Crystal record: CuNiGe4 (R-3m)

CuNiGe4 was built from CoNiSn4 (R-3m; itself a constructed crystal) by replacing Co by Cu, then replacing Sn by Ge.

We optimised the atoms and lattice with plane-wave r2SCAN in our DFT code, keeping the symmetry. We then ran RPA@r2SCAN (VASP) on the result. For comparison we relaxed it with PBEsol (our DFT code).

Computing times, on virtual CPUs of a shared AMD EPYC server
Method | k-points | One run
r2SCAN (our DFT code) | 10×10×10 | 55 s on 1 CPU
PBEsol (our DFT code) | 10×10×10 | 44 s on 1 CPU
revTPSS (VASP) | 10×10×10 | not given
HSE06 (our DFT code) | 8×8×8 | 31 s on 8 CPUs
HISS (our DFT code) | 8×8×8 | 30 s on 8 CPUs
RPA@r2SCAN (VASP) | n/a | not given
One run is the wall time to compute the 6-atom cell from scratch, at fixed geometry with those k-points, plus any analysis of its bands, orbitals and charges, which differs between methods. The RPA's time for a cell covers about twenty starts of its program, on the primitive cell and several k-meshes, which count as one run.

The properties listed below are for a state with no moment on Ni. The RPA's numerical error is about 5 meV per atom in a crystal with a clear gap and 15 in one without, or at times three times that, so it doesn't resolve smaller differences. Its formation energies count from magnetic elements whose own energies can be 0.1 to 0.2 eV per atom off. The density of states is a broadened average over interpolated bands, and can be 20% or more from the value at the Fermi level itself.

Formation energy (eV/atom): r2SCAN gives 0.052, PBEsol gives −0.069, RPA@r2SCAN gives 0.079
Volume per atom (Å³): r2SCAN gives 16.07, PBEsol gives 15.92
Bulk modulus (GPa): PBEsol gives 110
Density of states at E_F (states/eV per atom): r2SCAN gives 0.33, PBEsol gives 0.36
Shear modulus (GPa): PBEsol gives 22

It has no band gap in r2SCAN. It has none in HSE06 or HISS either.

At 0 K, r2SCAN finds no imaginary vibration at the zone centre, though the hybrid HSE06 in our DFT code finds almost no stiffness against one strain. In r2SCAN it is unstable against its elements.

data_CuNiGe4
_symmetry_space_group_name_H-M 'R-3m'
_symmetry_Int_Tables_number 166
_cell_length_a 4.067
_cell_length_b 4.067
_cell_length_c 20.185
_cell_angle_alpha 90
_cell_angle_beta 90
_cell_angle_gamma 120
loop_
_atom_site_label
_atom_site_fract_x
_atom_site_fract_y
_atom_site_fract_z
Cu1 0 0 0
Ni1 0 0 0.5
Ge1 0 0 0.1267
Ge2 0 0 0.3783